Trigonal Bi2S2Se from first principles

Bi2S2Se was modelled from Sc2S2Se (P-3m1; itself a randomly generated crystal) by replacing Sc by Bi.

Our DFT code relaxed the cell in PBE+D3(BJ), with our DFT code's soft PAW datasets, plane waves to 420 eV, Gaussian smearing of 0.02 eV. That geometry also served for the hybrid HSE06 (VASP) and LAK (VASP). A copy was also relaxed with the machine-learned potential PET-OMat-S+D3(BJ).

Computing times, on virtual CPUs of a shared Intel Xeon (Granite Rapids) server
Method | k-points | One run
PBE+D3(BJ) (our DFT code) | 7×7×3 | 20 s on 1 CPU
LAK (VASP) | 7×7×3 | not given
HSE06 (VASP) | 4×4×2 | not given
PET-OMat-S+D3(BJ) | n/a | under 1 s on 1 CPU
One run is the wall time to compute the 5-atom cell from scratch, at fixed geometry with those k-points, plus any analysis of its bands, orbitals and charges, which differs between methods.

A machine-learned potential finds that this structure, once disturbed, distorts and gains at least 367 meV per atom. The HSE06 k-mesh misses a band edge, which was reached by a step of 0.40 eV along the PBE+D3(BJ) bands. Spin-orbit coupling is left out of the properties listed below, though the crystal holds Bi. The formation energy's elemental references include the S8 molecule.

The crystal is trigonal, P-3m1 (No. 164), with a = 4.412 Å, c = 9.852 Å. Its sites are S 2d (2/3, 1/3, 0.124); Bi 2c (0, 0, 0.231); Se 1b (0, 0, 1/2). Bi has 3 S at 2.76 and 1 Se at 2.65 Å.

At 0 K, PBE+D3(BJ) finds it unstable against strain.

Property | Method and value
Band gap (eV) | PBE+D3(BJ) gives 0.02, HSE06 gives 0.29, LAK gives 0.19
Formation energy (eV/atom) | PBE+D3(BJ) gives −0.024, PET-OMat-S+D3(BJ) gives −0.042
Volume per atom (Å³) | PBE+D3(BJ) gives 33.22, PET-OMat-S+D3(BJ) gives 32.87
Highest TO phonon at Γ (cm⁻¹) | PBE+D3(BJ) gives 215, PET-OMat-S+D3(BJ) gives 221